Relaxed surfaces of CaCdZn2F8 (I-4)

Miller indices refer to the conventional cell with roughly a = 5.3 Å, c = 11.0 Å. A slab's termination, or an adsorbate's site, needn't be the most stable one. Unless it was free, the lattice is the bulk crystal's, which may come from another functional.

A (001) slab (2 Ca, 2 Cd, 16 F and 4 Zn atoms), relaxed in r2SCAN with the first 8 atoms held:
24
Lattice="5.2391 0 0 0 5.2391 0 0 0 25.1902" pbc="T T F"
Cd 2.62 0 11.232
Zn 0 2.62 11.232
F 4.277 1.265 12.214
F 0.963 3.974 12.214
F 1.664 1.267 12.977
F 3.575 3.972 12.977
Ca 0 0 13.965
Zn 2.62 2.62 13.965
F 1.111 1.289 7.566
F 4.128 3.95 7.566
Zn 0 0 8.391
Ca 2.62 2.62 8.556
F 3.903 0.979 9.412
F 1.336 4.26 9.412
F 1.391 1.667 10.303
F 3.848 3.572 10.303
F 4.003 1.679 14.898
F 1.236 3.56 14.898
F 1.278 0.967 15.81
F 3.961 4.272 15.81
Cd 0 2.62 16.641
Zn 2.62 0 16.833
F 3.766 1.31 17.618
F 1.473 3.929 17.618

A (110) slab (6 Ca, 6 Cd, 48 F and 12 Zn atoms), relaxed in r2SCAN with the first 28 atoms held:
72
Lattice="7.4092 0 0 0 10.9333 0 0 0 26.1337" pbc="T T F"
Cd 1.852 2.733 11.215
Zn 5.557 2.733 11.215
Zn 1.852 8.2 11.215
Cd 5.557 8.2 11.215
F 0.28 0.988 11.435
F 3.985 6.455 11.435
F 7.195 3.715 11.492
F 3.491 9.182 11.492
F 2.073 4.478 12.786
F 5.777 9.945 12.786
F 5.28 1.751 12.853
F 1.575 7.218 12.853
Zn 0 0 13.067
Ca 3.705 0 13.067
Ca 0 5.467 13.067
Zn 3.705 5.467 13.067
F 2.13 1.751 13.281
F 5.336 4.478 13.347
F 5.834 7.218 13.281
F 1.632 9.945 13.347
F 0.214 3.715 14.642
F 3.918 9.182 14.642
F 7.129 0.988 14.699
F 3.424 6.455 14.699
Zn 1.852 2.733 14.919
Cd 5.557 2.733 14.919
Cd 1.852 8.2 14.919
Zn 5.557 8.2 14.919
F 3.344 4.382 7.496
F 7.285 9.718 7.562
F 0.293 5.853 7.837
F 3.597 1.223 7.854
Zn 2.632 2.811 8.044
Cd 0.138 7.872 8.42
F 1.16 2.056 8.951
F 5.485 7.182 9.156
Ca 7.385 0.117 9.317
Ca 3.835 5.6 9.341
F 2.093 10.158 9.265
Zn 3.822 0.047 9.407
F 5.681 4.269 9.351
Zn 7.378 5.027 9.545
F 2.09 7.259 9.517
F 5.354 9.865 9.624
F 1.813 4.423 9.692
F 5.605 1.491 9.751
F 0.185 9.047 10.674
F 3.271 1.014 11.026
F 3.889 3.717 11.035
F 7.233 6.383 10.967
F 0.434 6.481 15.108
F 7.224 9.184 15.099
F 3.88 0.916 15.167
F 3.519 3.581 15.46
F 5.509 6.958 16.383
F 1.892 9.89 16.442
F 5.76 4.399 16.509
F 1.615 1.793 16.617
Zn 3.736 10.494 16.589
Zn 7.292 5.514 16.727
Ca 7.279 0.133 16.792
Ca 3.729 5.584 16.817
F 5.433 9.736 16.782
F 1.612 4.691 16.869
F 5.628 1.715 16.978
F 2.545 7.522 17.183
Cd 3.567 2.405 17.713
Zn 1.073 8.278 18.09
F 3.412 0.386 18.297
F 0.108 6.69 18.279
F 3.829 4.251 18.572
F 0.361 9.848 18.637

A (112) slab (4 Ca, 4 Cd, 32 F and 8 Zn atoms), relaxed in r2SCAN with the first 22 atoms held:
48
Lattice="6.6036 0 0 0 7.4092 0 0 0 26.5411" pbc="T T F"
F 0.877 5.834 10.931
F 5.092 3.918 10.956
F 4.781 7.195 11.415
Ca 2.447 0 11.736
Cd 5.749 1.852 11.736
Zn 2.447 3.705 11.736
Zn 5.749 5.557 11.736
F 3.423 2.073 12.058
F 0.714 3.424 12.533
F 3.108 5.336 12.523
F 0.466 0.28 12.898
F 5.643 5.28 13.643
F 3.013 0.214 14.023
F 5.403 2.13 13.997
F 2.702 3.491 14.482
Zn 0.369 0 14.803
Zn 3.671 1.852 14.803
Ca 0.369 3.705 14.803
Cd 3.671 5.557 14.803
F 1.344 5.777 15.125
F 1.03 1.632 15.59
F 5.239 7.129 15.599
F 2.963 5.035 7.508
F 2.988 1.944 7.899
F 0.273 0.221 8.177
F 0.178 3.446 8.187
Zn 1.248 1.878 8.641
Ca 4.364 3.659 8.579
Cd 1.228 5.538 8.65
F 5.475 5.637 8.912
Zn 4.751 7.37 8.992
F 5.095 1.714 9.54
F 2.914 7.017 9.487
F 2.444 3.858 9.839
F 1.09 1.517 10.564
F 4.962 4.051 15.959
F 3.692 1.796 16.729
F 3.244 6.127 16.959
F 0.794 3.839 17.053
Zn 1.647 5.404 17.713
F 0.682 7.07 17.771
Cd 1.627 1.835 17.876
Zn 4.777 3.619 17.864
Ca 4.875 7.384 17.933
F 5.899 2.057 18.332
F 2.879 3.872 18.467
F 5.438 5.263 18.586
F 3.048 0.709 19.02

A (114) slab (5 Ca, 5 Cd, 40 F and 10 Zn atoms), relaxed in r2SCAN with the first 24 atoms held:
60
Lattice="7.4092 0 0 3.7046 9.2076 0 0 0 26.8341" pbc="T T F"
Zn 3.705 6.227 11.764
Ca 7.409 6.227 11.764
F 3.985 4.327 11.938
F 10.9 8.98 11.909
F 7.129 3.972 12.199
F 7.623 8.534 12.238
F 2.13 2.378 12.427
F 5.336 7.039 12.393
F 5.28 2.034 12.681
F 9.482 6.588 12.726
Cd 1.852 0.132 12.864
Zn 5.557 0.132 12.864
Ca 3.705 3.246 13.963
Zn 7.409 3.246 13.963
F 7.69 1.346 14.137
F 7.195 5.999 14.108
F 3.424 0.991 14.399
F 3.918 5.553 14.438
F 9.041 4.058 14.592
F 9.539 8.604 14.627
F 5.777 3.607 14.925
F 5.28 8.26 14.881
Zn 5.557 6.359 15.063
Cd 9.261 6.359 15.063
F 4.123 5.788 7.733
F 7.511 5.838 7.655
F 9.817 8.413 8.024
Zn 5.821 6.308 8.399
Cd 9.495 6.307 8.459
F 5.851 8.304 8.536
Ca 7.424 0.044 9.548
F 3.5 2.721 9.687
Zn 7.342 9.16 9.668
F 7.552 2.374 9.913
F 7.946 7.352 9.893
F 3.643 7.036 10.047
F 5.284 0.83 10.113
F 5.943 5.283 10.098
F 9.08 4.972 10.359
F 2.054 0.561 10.593
Zn 1.857 3.057 10.629
Cd 5.495 3.119 10.656
Ca 7.436 0.229 16.142
Zn 3.657 0.399 16.244
F 3.396 2.897 16.335
F 7.584 2.501 16.419
F 7.756 7.71 16.54
F 6.026 5.543 16.743
F 3.588 7.245 16.73
F 5.366 1.087 16.949
F 9.174 5.296 16.967
F 2.018 0.744 17.168
Zn 1.719 3.362 17.195
Cd 5.61 3.358 17.232
F 4.058 4.325 18.443
Zn 3.804 6.255 18.443
Ca 7.551 6.256 18.35
F 7.618 3.935 18.482
F 5.517 6.788 19.1
F 9.547 6.715 19.236
